Relaxed structures from a DFT study of CH3C(CH2)NCH adsorbed on Si-terminated CoSi2(111)

They can include metastable forms and reference structures, such as a clean host or a free molecule. Learned potentials proposed many of the starting structures, and made any amorphous part.

A slab (C4Co36H6NSi72), relaxed in rev-vdW-DF2 with the first 54 atoms held:
119
Lattice="11.3475 0 0 -5.6737 9.8272 0 0 0 30" pbc="T T F"
Si 0 2.184 6
Si 3.783 2.184 6
Si 7.565 2.184 6
Si -1.891 5.46 6
Si 1.891 5.46 6
Si 5.674 5.46 6
Si -3.782 8.735 6
Si 0 8.735 6
Si 3.783 8.735 6
Co 1.891 1.092 6.772
Co 5.674 1.092 6.772
Co 9.456 1.092 6.772
Co 0 4.368 6.772
Co 3.783 4.368 6.772
Co 7.565 4.368 6.772
Co -1.891 7.643 6.772
Co 1.891 7.643 6.772
Co 5.674 7.643 6.772
Si 0 0 7.544
Si 3.783 0 7.544
Si 7.565 0 7.544
Si -1.891 3.276 7.544
Si 1.891 3.276 7.544
Si 5.674 3.276 7.544
Si -3.783 6.552 7.544
Si 0 6.552 7.544
Si 3.783 6.552 7.544
Si 1.891 1.092 9.088
Si 5.674 1.092 9.088
Si 9.456 1.092 9.088
Si 0 4.368 9.088
Si 3.783 4.368 9.088
Si 7.565 4.368 9.088
Si -1.891 7.643 9.088
Si 1.891 7.643 9.088
Si 5.674 7.643 9.088
Co 0 0 9.861
Co 3.783 0 9.861
Co 7.565 0 9.861
Co -1.891 3.276 9.861
Co 1.891 3.276 9.861
Co 5.674 3.276 9.861
Co -3.783 6.552 9.861
Co 0 6.552 9.861
Co 3.783 6.552 9.861
Si 0 2.184 10.633
Si 3.783 2.184 10.633
Si 7.565 2.184 10.633
Si -1.891 5.46 10.633
Si 1.891 5.46 10.633
Si 5.674 5.46 10.633
Si -3.782 8.735 10.633
Si 0 8.735 10.633
Si 3.783 8.735 10.633
Si -1.863 3.255 12.194
Si 1.912 3.256 12.191
Si 5.716 3.258 12.189
Si -3.753 6.537 12.189
Si 0.025 6.531 12.189
Si 3.811 6.542 12.195
Si -5.656 9.814 12.18
Si -1.866 9.812 12.187
Si 1.921 9.811 12.18
Co 3.815 2.178 12.922
Co 7.597 2.165 12.948
Co 1.914 5.439 12.936
Co 5.707 5.44 12.933
Co -3.761 8.723 12.946
Co 0.018 8.717 12.94
Co 0.018 2.169 12.952
Co -1.869 5.442 12.95
Co 3.802 8.726 12.964
Si 1.913 1.085 13.671
Si 5.696 1.079 13.686
Si 9.48 1.079 13.744
Si 0.02 4.354 13.718
Si 3.805 4.361 13.699
Si 7.587 4.35 13.717
Si -1.878 7.631 13.705
Si 1.908 7.632 13.693
Si 5.692 7.633 13.683
Si 3.821 2.195 15.226
Si 5.702 5.445 15.244
Si 1.914 5.455 15.248
Si -0.013 8.711 15.24
Si 0.013 2.157 15.28
Si 7.593 2.159 15.255
Si -1.868 5.452 15.261
Si -3.764 8.732 15.272
Si 3.801 8.754 15.294
Co 1.945 1.108 15.942
Co 5.694 1.083 15.978
Co 7.586 4.344 16.031
Co 0.028 4.358 16.029
Co 3.807 4.371 16.006
Co -1.884 7.628 16.02
Co 1.897 7.645 15.986
Co 5.691 7.627 15.965
Co 9.486 1.11 16.097
Si 3.802 0.005 16.642
Si 0.066 0.003 16.718
Si -1.862 3.302 16.671
Si 1.927 3.28 16.66
Si 5.677 3.273 16.665
Si 0.02 6.546 16.679
Si 7.563 6.537 16.674
Si 3.793 6.555 16.651
Si 1.857 9.798 16.687
C 8.58 0.771 18.071
H 8.068 1.656 18.487
C 0.16 0.185 18.638
H 0.177 1.273 18.814
H -4.579 9.568 19.009
N 3.446 9.799 19.015
C 4.631 9.382 19.264
H 5.428 7.456 19.711
C 4.839 8.241 20.212
H 3.881 7.824 20.543
H 5.423 8.57 21.086

A slab (C4Co36H6NSi72), relaxed in rev-vdW-DF2 with the first 54 atoms held:
119
Lattice="11.3475 0 0 -5.6737 9.8272 0 0 0 30" pbc="T T F"
Si 0 2.184 6
Si 3.783 2.184 6
Si 7.565 2.184 6
Si -1.891 5.46 6
Si 1.891 5.46 6
Si 5.674 5.46 6
Si -3.782 8.735 6
Si 0 8.735 6
Si 3.783 8.735 6
Co 1.891 1.092 6.772
Co 5.674 1.092 6.772
Co 9.456 1.092 6.772
Co 0 4.368 6.772
Co 3.783 4.368 6.772
Co 7.565 4.368 6.772
Co -1.891 7.643 6.772
Co 1.891 7.643 6.772
Co 5.674 7.643 6.772
Si 0 0 7.544
Si 3.783 0 7.544
Si 7.565 0 7.544
Si -1.891 3.276 7.544
Si 1.891 3.276 7.544
Si 5.674 3.276 7.544
Si -3.783 6.552 7.544
Si 0 6.552 7.544
Si 3.783 6.552 7.544
Si 1.891 1.092 9.088
Si 5.674 1.092 9.088
Si 9.456 1.092 9.088
Si 0 4.368 9.088
Si 3.783 4.368 9.088
Si 7.565 4.368 9.088
Si -1.891 7.643 9.088
Si 1.891 7.643 9.088
Si 5.674 7.643 9.088
Co 0 0 9.861
Co 3.783 0 9.861
Co 7.565 0 9.861
Co -1.891 3.276 9.861
Co 1.891 3.276 9.861
Co 5.674 3.276 9.861
Co -3.783 6.552 9.861
Co 0 6.552 9.861
Co 3.783 6.552 9.861
Si 0 2.184 10.633
Si 3.783 2.184 10.633
Si 7.565 2.184 10.633
Si -1.891 5.46 10.633
Si 1.891 5.46 10.633
Si 5.674 5.46 10.633
Si -3.782 8.735 10.633
Si 0 8.735 10.633
Si 3.783 8.735 10.633
Si -1.861 3.254 12.194
Si 1.917 3.256 12.191
Si 5.712 3.258 12.196
Si -3.751 6.535 12.19
Si 0.031 6.533 12.188
Si 3.814 6.545 12.196
Si -5.647 9.814 12.193
Si -1.862 9.811 12.188
Si 1.921 9.814 12.184
Co 0.028 2.17 12.941
Co 3.807 2.17 12.93
Co -1.864 5.444 12.934
Co 1.919 5.441 12.929
Co 5.704 5.447 12.941
Co -3.756 8.72 12.933
Co 0.026 8.718 12.936
Co 7.6 2.165 12.956
Co 3.809 8.732 12.953
Si 1.914 1.078 13.714
Si 5.698 1.077 13.694
Si 9.485 1.083 13.75
Si 0.022 4.357 13.716
Si 3.805 4.356 13.709
Si 7.589 4.353 13.718
Si -1.873 7.629 13.702
Si 1.914 7.633 13.695
Si 5.694 7.636 13.716
Si 3.802 2.169 15.242
Si 1.909 5.449 15.24
Si -1.87 5.461 15.239
Si -3.752 8.718 15.238
Si -0.008 8.709 15.245
Si 0.027 2.178 15.255
Si 7.605 2.152 15.275
Si 5.696 5.449 15.257
Si 3.795 8.754 15.274
Co 1.911 1.088 16.025
Co 5.693 1.079 15.985
Co 7.583 4.346 16.026
Co 0.024 4.358 16.028
Co 3.798 4.356 16.014
Co -1.885 7.627 16.014
Co 1.907 7.636 15.986
Co 5.682 7.639 16.022
Co 9.516 1.108 16.143
Si -1.874 3.349 16.688
Si 1.918 3.277 16.693
Si 5.674 3.266 16.676
Si -3.777 6.541 16.703
Si 0.017 6.549 16.688
Si 3.785 6.535 16.669
Si -5.59 9.781 16.683
Si -1.873 9.82 16.689
Si 1.836 9.778 16.717
C 9.289 0.99 18.024
N 8.178 0.35 18.389
H 9.933 1.365 18.836
H 0.311 8.891 19.002
C 7.711 0.097 19.698
C 0.888 9.249 19.857
H 9.561 0.175 20.807
C 8.549 0.611 20.827
H 8.662 1.706 20.777
H 0.501 9.039 20.852
H 8.082 0.355 21.785

A slab (C4Co36H6NSi72), relaxed in rev-vdW-DF2 with the first 54 atoms held:
119
Lattice="11.3475 0 0 -5.6737 9.8272 0 0 0 30" pbc="T T F"
Si 0 2.184 6
Si 3.783 2.184 6
Si 7.565 2.184 6
Si -1.891 5.46 6
Si 1.891 5.46 6
Si 5.674 5.46 6
Si -3.782 8.735 6
Si 0 8.735 6
Si 3.783 8.735 6
Co 1.891 1.092 6.772
Co 5.674 1.092 6.772
Co 9.456 1.092 6.772
Co 0 4.368 6.772
Co 3.783 4.368 6.772
Co 7.565 4.368 6.772
Co -1.891 7.643 6.772
Co 1.891 7.643 6.772
Co 5.674 7.643 6.772
Si 0 0 7.544
Si 3.783 0 7.544
Si 7.565 0 7.544
Si -1.891 3.276 7.544
Si 1.891 3.276 7.544
Si 5.674 3.276 7.544
Si -3.783 6.552 7.544
Si 0 6.552 7.544
Si 3.783 6.552 7.544
Si 1.891 1.092 9.088
Si 5.674 1.092 9.088
Si 9.456 1.092 9.088
Si 0 4.368 9.088
Si 3.783 4.368 9.088
Si 7.565 4.368 9.088
Si -1.891 7.643 9.088
Si 1.891 7.643 9.088
Si 5.674 7.643 9.088
Co 0 0 9.861
Co 3.783 0 9.861
Co 7.565 0 9.861
Co -1.891 3.276 9.861
Co 1.891 3.276 9.861
Co 5.674 3.276 9.861
Co -3.783 6.552 9.861
Co 0 6.552 9.861
Co 3.783 6.552 9.861
Si 0 2.184 10.633
Si 3.783 2.184 10.633
Si 7.565 2.184 10.633
Si -1.891 5.46 10.633
Si 1.891 5.46 10.633
Si 5.674 5.46 10.633
Si -3.782 8.735 10.633
Si 0 8.735 10.633
Si 3.783 8.735 10.633
Si -1.861 3.258 12.19
Si 1.926 3.261 12.194
Si 5.698 3.26 12.192
Si -3.76 6.528 12.196
Si 0.034 6.528 12.196
Si 3.808 6.533 12.185
Si -5.642 9.81 12.188
Si -1.859 9.814 12.191
Si 1.92 9.811 12.189
Co 0.027 2.169 12.934
Co 3.81 2.166 12.939
Co 7.592 2.171 12.933
Co -1.866 5.44 12.942
Co -3.75 8.722 12.928
Co 0.027 8.72 12.932
Co 3.81 8.722 12.938
Co 1.923 5.44 12.954
Co 5.69 5.439 12.952
Si 1.912 1.079 13.715
Si 5.699 1.079 13.714
Si 9.477 1.085 13.701
Si 3.803 4.347 13.745
Si 0.025 4.355 13.718
Si 7.58 4.356 13.718
Si -1.869 7.63 13.71
Si 1.917 7.629 13.7
Si 5.696 7.63 13.691
Si 0.009 2.166 15.239
Si 7.593 2.17 15.239
Si -3.761 8.728 15.239
Si 0.027 8.725 15.245
Si 3.802 8.757 15.247
Si 3.802 2.16 15.253
Si -1.874 5.447 15.259
Si 1.936 5.44 15.275
Si 5.662 5.442 15.269
Co 1.911 1.076 16.027
Co 5.689 1.079 16.025
Co 9.473 1.099 16.012
Co 0.024 4.363 16.026
Co 7.566 4.366 16.026
Co -1.87 7.639 16.015
Co 1.917 7.63 15.995
Co 5.693 7.638 15.979
Co 3.788 4.304 16.132
Si 1.835 3.225 16.687
Si 5.748 3.23 16.691
Si -1.883 3.28 16.704
Si -3.765 6.561 16.669
Si 0.008 6.555 16.677
Si 3.807 6.62 16.712
Si -5.664 9.816 16.687
Si -1.878 9.807 16.693
Si 1.908 9.818 16.686
C 3.863 4.549 18.014
N 3.915 5.834 18.37
H 3.848 3.822 18.845
H 3.88 8.432 19.146
C 4.122 6.366 19.671
H 2.402 7.661 19.743
C 3.494 7.707 19.884
H 5.366 4.769 20.328
C 4.864 5.706 20.57
H 3.716 8.086 20.888
H 5.001 6.11 21.572

A slab (C4Co36H6NSi72), relaxed in rev-vdW-DF2 with the first 54 atoms held:
119
Lattice="11.3475 0 0 -5.6737 9.8272 0 0 0 30" pbc="T T F"
Si 0 2.184 6
Si 3.783 2.184 6
Si 7.565 2.184 6
Si -1.891 5.46 6
Si 1.891 5.46 6
Si 5.674 5.46 6
Si -3.782 8.735 6
Si 0 8.735 6
Si 3.783 8.735 6
Co 1.891 1.092 6.772
Co 5.674 1.092 6.772
Co 9.456 1.092 6.772
Co 0 4.368 6.772
Co 3.783 4.368 6.772
Co 7.565 4.368 6.772
Co -1.891 7.643 6.772
Co 1.891 7.643 6.772
Co 5.674 7.643 6.772
Si 0 0 7.544
Si 3.783 0 7.544
Si 7.565 0 7.544
Si -1.891 3.276 7.544
Si 1.891 3.276 7.544
Si 5.674 3.276 7.544
Si -3.783 6.552 7.544
Si 0 6.552 7.544
Si 3.783 6.552 7.544
Si 1.891 1.092 9.088
Si 5.674 1.092 9.088
Si 9.456 1.092 9.088
Si 0 4.368 9.088
Si 3.783 4.368 9.088
Si 7.565 4.368 9.088
Si -1.891 7.643 9.088
Si 1.891 7.643 9.088
Si 5.674 7.643 9.088
Co 0 0 9.861
Co 3.783 0 9.861
Co 7.565 0 9.861
Co -1.891 3.276 9.861
Co 1.891 3.276 9.861
Co 5.674 3.276 9.861
Co -3.783 6.552 9.861
Co 0 6.552 9.861
Co 3.783 6.552 9.861
Si 0 2.184 10.633
Si 3.783 2.184 10.633
Si 7.565 2.184 10.633
Si -1.891 5.46 10.633
Si 1.891 5.46 10.633
Si 5.674 5.46 10.633
Si -3.782 8.735 10.633
Si 0 8.735 10.633
Si 3.783 8.735 10.633
Si -1.863 3.262 12.191
Si 1.921 3.259 12.188
Si 5.705 3.259 12.189
Si -3.748 6.536 12.193
Si 0.025 6.535 12.194
Si 3.813 6.533 12.19
Si -5.639 9.803 12.195
Si -1.863 9.809 12.185
Si 1.915 9.804 12.197
Co 0.024 2.17 12.929
Co 3.812 2.17 12.938
Co 7.594 2.169 12.931
Co -1.866 5.441 12.939
Co 1.918 5.445 12.933
Co 5.701 5.446 12.935
Co 3.811 8.716 12.943
Co -3.748 8.715 12.954
Co 0.019 8.716 12.952
Si 1.915 1.079 13.692
Si 5.694 1.077 13.7
Si 9.477 1.079 13.711
Si 0.024 4.355 13.713
Si 3.805 4.36 13.702
Si 7.585 4.354 13.717
Si -1.867 7.623 13.744
Si 1.909 7.63 13.716
Si 5.701 7.631 13.72
Si 0.021 2.175 15.241
Si 3.802 2.205 15.247
Si 7.58 2.174 15.243
Si 1.923 5.442 15.238
Si 5.687 5.444 15.241
Si -1.872 5.435 15.252
Si -3.731 8.719 15.27
Si -0.006 8.714 15.273
Si 3.808 8.723 15.259
Co 1.909 1.086 15.98
Co 5.686 1.078 15.995
Co 9.473 1.087 16.016
Co 0.016 4.352 16.023
Co 3.803 4.374 16.013
Co 7.586 4.353 16.029
Co 1.904 7.639 16.023
Co 5.71 7.641 16.03
Co -1.864 7.579 16.13
Si 0.009 0.009 16.678
Si 7.583 0.004 16.67
Si 3.791 0.067 16.712
Si -1.877 3.255 16.693
Si 1.909 3.265 16.688
Si 5.685 3.264 16.686
Si 0.085 6.502 16.681
Si 7.52 6.504 16.697
Si 3.799 6.555 16.704
C -1.956 7.822 18.012
N -2.003 9.107 18.369
H -1.946 7.095 18.843
H 3.739 1.874 19.164
C -2.222 9.636 19.669
H 5.193 1.071 19.777
C 4.1 1.136 19.902
H -3.51 8.06 20.291
C -2.996 8.985 20.55
H 3.87 1.512 20.906
H -3.144 9.386 21.551

A slab (C4Co36H6NSi72), relaxed in rev-vdW-DF2 with the first 54 atoms held:
119
Lattice="11.3475 0 0 -5.6737 9.8272 0 0 0 30" pbc="T T F"
Si 0 2.184 6
Si 3.783 2.184 6
Si 7.565 2.184 6
Si -1.891 5.46 6
Si 1.891 5.46 6
Si 5.674 5.46 6
Si -3.782 8.735 6
Si 0 8.735 6
Si 3.783 8.735 6
Co 1.891 1.092 6.772
Co 5.674 1.092 6.772
Co 9.456 1.092 6.772
Co 0 4.368 6.772
Co 3.783 4.368 6.772
Co 7.565 4.368 6.772
Co -1.891 7.643 6.772
Co 1.891 7.643 6.772
Co 5.674 7.643 6.772
Si 0 0 7.544
Si 3.783 0 7.544
Si 7.565 0 7.544
Si -1.891 3.276 7.544
Si 1.891 3.276 7.544
Si 5.674 3.276 7.544
Si -3.783 6.552 7.544
Si 0 6.552 7.544
Si 3.783 6.552 7.544
Si 1.891 1.092 9.088
Si 5.674 1.092 9.088
Si 9.456 1.092 9.088
Si 0 4.368 9.088
Si 3.783 4.368 9.088
Si 7.565 4.368 9.088
Si -1.891 7.643 9.088
Si 1.891 7.643 9.088
Si 5.674 7.643 9.088
Co 0 0 9.861
Co 3.783 0 9.861
Co 7.565 0 9.861
Co -1.891 3.276 9.861
Co 1.891 3.276 9.861
Co 5.674 3.276 9.861
Co -3.783 6.552 9.861
Co 0 6.552 9.861
Co 3.783 6.552 9.861
Si 0 2.184 10.633
Si 3.783 2.184 10.633
Si 7.565 2.184 10.633
Si -1.891 5.46 10.633
Si 1.891 5.46 10.633
Si 5.674 5.46 10.633
Si -3.782 8.735 10.633
Si 0 8.735 10.633
Si 3.783 8.735 10.633
Si 1.923 3.24 12.195
Si -1.876 3.254 12.197
Si 5.699 3.252 12.193
Si -3.749 6.536 12.187
Si 3.804 6.535 12.187
Si 0.03 6.551 12.185
Si -5.642 9.818 12.188
Si -1.852 9.812 12.192
Si 1.92 9.817 12.186
Co 0.016 2.168 12.943
Co -1.86 5.449 12.938
Co 1.909 5.424 12.924
Co 5.702 5.447 12.919
Co -3.754 8.722 12.927
Co 3.814 8.73 12.926
Co 3.818 2.157 12.956
Co 7.571 2.163 12.964
Co 0.032 8.742 12.974
Si 1.905 1.078 13.711
Si 9.466 1.074 13.727
Si 0.014 4.355 13.719
Si 3.805 4.353 13.702
Si 7.588 4.357 13.708
Si -1.865 7.635 13.703
Si 1.922 7.62 13.678
Si 5.697 7.633 13.694
Si 5.691 1.082 13.8
Si -1.886 5.447 15.246
Si 1.896 5.415 15.232
Si 5.713 5.46 15.211
Si -3.759 8.71 15.226
Si 3.825 8.702 15.238
Si -0.012 2.185 15.259
Si 3.807 2.168 15.268
Si 7.567 2.18 15.28
Si 0.068 8.724 15.275
Co 1.885 1.089 16.017
Co 9.445 1.059 16.043
Co 3.795 4.345 16.011
Co 0.005 4.392 16.041
Co 7.586 4.361 16.021
Co -1.827 7.636 16.004
Co 2.001 7.553 15.987
Co 5.72 7.638 16.007
Co 5.677 1.121 16.228
Si 3.883 6.505 16.639
Si -1.954 9.797 16.608
Si -1.873 3.259 16.697
Si 1.886 3.276 16.679
Si 5.684 3.368 16.666
Si -3.746 6.56 16.688
Si 1.935 9.741 16.695
Si -5.665 9.814 16.698
Si 0.009 6.557 16.852
C 1.328 7.444 17.906
N 1.213 8.871 18.192
C 5.814 1.128 18.403
H 6.759 1.65 18.631
H 1.874 6.872 18.67
C 0.219 9.529 18.749
H 4.98 1.635 18.905
H -0.808 7.792 19.508
H -1.759 9.314 19.555
C -0.757 8.877 19.667
H -0.428 9.072 20.704
